Relaxed structures: I4/m Ti5Se4(100) on P-43m Cu3TaTe4(110)

3 cells of Ti5Se4(100) on 2 of Cu3TaTe4(110), with [01-1] along [1-11]; the film is strained by −0.1% and −2.1% in the plane and +0.8% along its normal. The learned potential PET-MAD placed the film on the substrate, for up to three pairs of terminations. DFT then relaxed up to 6 Å on each side of the interface, with the rest of the substrate held and the rest of the film rigid, and the same atoms of each slab alone.

The interface (36 Cu, 36 Se, 12 Ta, 48 Te and 45 Ti atoms), relaxed in r2SCAN+rVV10:
177
Lattice="5.9073 8.3542 0 -5.9073 8.3542 0 0 0 53.76" pbc="T T F"
Te -1.401 8.41 6.663
Te 4.506 8.41 6.663
Cu -2.771 10.392 7.195
Cu 3.136 10.392 7.195
Te 1.46 6.197 8.796
Te 1.46 14.551 8.796
Te 1.381 2.213 8.938
Cu -5.896 8.347 8.854
Ta -2.951 8.34 8.855
Cu 0.011 8.347 8.854
Ta 2.956 8.34 8.855
Te 1.381 10.567 8.938
Te -1.426 4.18 10.878
Cu -2.989 6.252 10.934
Cu 2.918 6.252 10.934
Te -1.426 12.535 10.878
Te -1.42 8.332 11.026
Te 4.487 8.332 11.026
Cu -2.932 10.431 10.973
Cu 2.976 10.431 10.973
Te 1.424 2.014 13.041
Ta -2.954 4.177 13.041
Cu 0 4.177 13.041
Ta 2.954 4.177 13.041
Te -4.484 6.341 13.041
Te 1.424 6.341 13.041
Te 1.424 10.368 13.041
Cu 0 12.531 13.041
Cu -2.954 6.266 15.129
Cu 2.954 6.266 15.129
Te -1.424 8.354 15.055
Te 4.484 8.354 15.055
Cu -2.954 10.443 15.129
Cu 2.954 10.443 15.129
Te -1.424 4.177 15.204
Te -1.424 12.531 15.204
Cu 0 0 17.218
Te 1.424 2.163 17.218
Te 1.424 6.191 17.218
Ta -2.954 8.354 17.218
Cu 0 8.354 17.218
Ta 2.954 8.354 17.218
Te 1.424 10.518 17.218
Te 1.424 14.545 17.218
Te -1.424 4.177 19.232
Te -1.424 12.531 19.232
Cu -2.954 6.266 19.307
Cu 2.954 6.266 19.307
Cu -2.954 10.443 19.307
Cu 2.954 10.443 19.307
Te -1.424 8.354 19.381
Te 4.484 8.354 19.381
Te 1.424 2.014 21.395
Ta -2.954 4.177 21.395
Cu 0 4.177 21.395
Ta 2.954 4.177 21.395
Te -4.484 6.341 21.395
Te 1.424 6.341 21.395
Te 1.424 10.368 21.395
Cu 0 12.531 21.395
Te -1.424 8.354 23.409
Te 4.484 8.354 23.409
Cu -2.954 6.266 23.484
Cu 2.954 6.266 23.484
Cu -2.954 10.443 23.484
Cu 2.954 10.443 23.484
Te -1.424 4.177 23.559
Te -1.424 12.531 23.559
Cu 0 0 25.572
Te 1.424 2.163 25.572
Te 1.424 6.191 25.572
Ta -2.954 8.354 25.572
Cu 0 8.354 25.572
Ta 2.954 8.354 25.572
Te 1.424 10.518 25.572
Te 1.424 14.545 25.572
Te -1.583 4.061 27.505
Cu 3.08 6.186 27.508
Cu -2.944 6.263 27.736
Te -1.435 8.381 27.732
Te 4.486 8.37 27.733
Cu 2.81 10.346 27.733
Cu -2.871 10.562 27.655
Te -1.229 12.555 27.656
Te 1.147 6.207 29.175
Cu -0.102 3.956 29.588
Te -4.338 10.392 29.722
Ta 2.993 4.344 29.754
Ta 2.948 12.358 29.763
Te 1.173 10.363 29.863
Cu -0.128 12.695 30.137
Te -3.934 6.405 30.198
Cu 2.11 8.105 30.733
Te 4.401 6.601 30.916
Te -1.429 3.339 31.806
Cu -1.991 5.833 31.774
Se 0.092 7.178 32.242
Se -1.752 10.046 32.193
Se 2.025 4.351 32.28
Ti -1.369 12.605 32.695
Ti 0.725 9.551 32.779
Ti 2.6 6.834 32.943
Ti -0.008 5.063 33.64
Ti -1.901 7.931 33.666
Ti -3.732 10.634 33.716
Se 0.736 11.818 34.074
Se 2.733 9.029 34.255
Se -1.172 14.605 34.349
Ti 2.583 4.723 34.82
Ti 0.55 7.538 34.808
Ti -1.339 10.293 34.808
Se 0.38 3.186 35.361
Se -1.617 5.983 35.379
Se -3.585 8.74 35.387
Ti 1.12 10.028 36.024
Ti -0.804 12.732 36.049
Ti 3.098 7.201 36.075
Ti 0.521 5.383 36.711
Ti -1.452 8.16 36.727
Ti -3.417 10.948 36.721
Se 3.07 11.366 37.046
Se 5.036 8.577 37.06
Se 1.106 14.138 37.055
Se 3.003 5.031 37.446
Se 1.022 7.84 37.439
Se -0.946 10.595 37.453
Ti -0.365 2.665 37.789
Ti -2.33 5.451 37.795
Ti -4.31 8.221 37.797
Ti 2.969 9.198 38.439
Ti 1 11.983 38.439
Ti -0.969 14.767 38.439
Se -0.224 4.845 39.128
Se -2.193 7.63 39.128
Se -4.162 10.415 39.128
Ti 5.493 8.892 39.685
Ti 3.524 11.676 39.685
Ti 1.555 14.461 39.685
Se 3.336 7.37 40.243
Se 1.366 10.155 40.243
Se -0.603 12.94 40.243
Ti 0.14 3.019 40.93
Ti -1.829 5.803 40.93
Ti -3.798 8.588 40.93
Ti 3.492 9.568 41.579
Ti 1.523 12.352 41.579
Ti -0.446 15.137 41.579
Se 2.091 4.397 41.887
Se 0.122 7.181 41.887
Se -1.848 9.966 41.887
Se 0.045 0.862 42.314
Se -1.924 3.646 42.314
Se -3.893 6.431 42.314
Ti 2.598 6.845 42.651
Ti 0.629 9.629 42.651
Ti -1.34 12.414 42.651
Ti 0.002 5.009 43.287
Ti -1.967 7.793 43.287
Ti -3.936 10.578 43.287
Se 2.778 9.059 44.003
Se 0.809 11.844 44.003
Se -1.16 14.629 44.003
Ti 2.549 4.719 44.5
Ti 0.579 7.504 44.5
Ti -1.39 10.289 44.5
Se 0.386 3.192 45.118
Se -1.583 5.977 45.118
Se -3.552 8.761 45.118
Ti 2.967 7.106 45.648
Ti 0.998 9.891 45.648
Ti -0.971 12.675 45.648
Ti 0.656 5.473 46.251
Ti -1.313 8.258 46.251
Ti -3.282 11.043 46.251
Se 3 5.041 47.184
Se 1.031 7.826 47.184
Se -0.938 10.611 47.184

The strained slab of I4/m Ti5Se4(100) alone (36 Se and 45 Ti atoms), relaxed in r2SCAN+rVV10:
81
Lattice="5.9073 8.3542 0 -5.9073 8.3542 0 0 0 28" pbc="T T F"
Se 2.065 4.409 6.501
Se 0.095 7.193 6.501
Se -1.873 9.978 6.501
Ti 2.467 6.781 7.371
Ti 0.498 9.565 7.371
Ti -1.471 12.35 7.37
Ti 0.114 5.119 8.033
Ti -1.855 7.904 8.033
Ti -3.824 10.688 8.033
Se 2.714 9.044 8.539
Se 0.744 11.829 8.539
Se -1.225 14.614 8.539
Ti 2.522 4.733 9.145
Ti 0.553 7.518 9.145
Ti -1.416 10.302 9.145
Se 0.311 3.171 9.672
Se -1.658 5.955 9.672
Se -3.627 8.74 9.672
Ti 3.129 7.249 10.378
Ti 1.16 10.034 10.378
Ti -0.809 12.818 10.378
Ti 0.507 5.397 11
Ti -1.462 8.182 11
Ti -3.431 10.966 11
Se 5.045 8.606 11.377
Se 3.075 11.39 11.377
Se 1.106 14.175 11.377
Se 2.996 5.065 11.752
Se 1.027 7.85 11.752
Se -0.943 10.634 11.752
Ti -0.369 2.685 12.11
Ti -2.338 5.47 12.11
Ti -4.307 8.255 12.11
Ti 2.968 9.225 12.754
Ti 0.999 12.01 12.754
Ti -0.97 14.795 12.754
Se -0.225 4.872 13.442
Se -2.194 7.657 13.442
Se -4.163 10.442 13.442
Ti 5.492 8.919 13.999
Ti 3.523 11.704 13.999
Ti 1.554 14.488 13.999
Se 3.334 7.398 14.558
Se 1.365 10.182 14.558
Se -0.604 12.967 14.558
Ti 0.139 3.046 15.244
Ti -1.83 5.831 15.244
Ti -3.799 8.615 15.244
Ti 3.491 9.595 15.893
Ti 1.522 12.38 15.893
Ti -0.447 15.164 15.893
Se 2.089 4.424 16.201
Se 0.12 7.209 16.201
Se -1.849 9.993 16.201
Se 0.043 0.889 16.629
Se -1.926 3.674 16.629
Se -3.895 6.458 16.629
Ti 2.597 6.872 16.965
Ti 0.628 9.657 16.965
Ti -1.342 12.441 16.965
Ti 0.001 5.036 17.601
Ti -1.968 7.821 17.601
Ti -3.937 10.605 17.601
Se 2.777 9.087 18.318
Se 0.807 11.871 18.318
Se -1.162 14.656 18.318
Ti 2.547 4.747 18.815
Ti 0.578 7.531 18.815
Ti -1.391 10.316 18.815
Se 0.385 3.219 19.433
Se -1.584 6.004 19.433
Se -3.553 8.789 19.433
Ti 2.966 7.133 19.962
Ti 0.997 9.918 19.962
Ti -0.972 12.703 19.962
Ti 0.654 5.5 20.566
Ti -1.315 8.285 20.566
Ti -3.284 11.07 20.566
Se 2.999 5.068 21.498
Se 1.03 7.853 21.498
Se -0.94 10.638 21.498
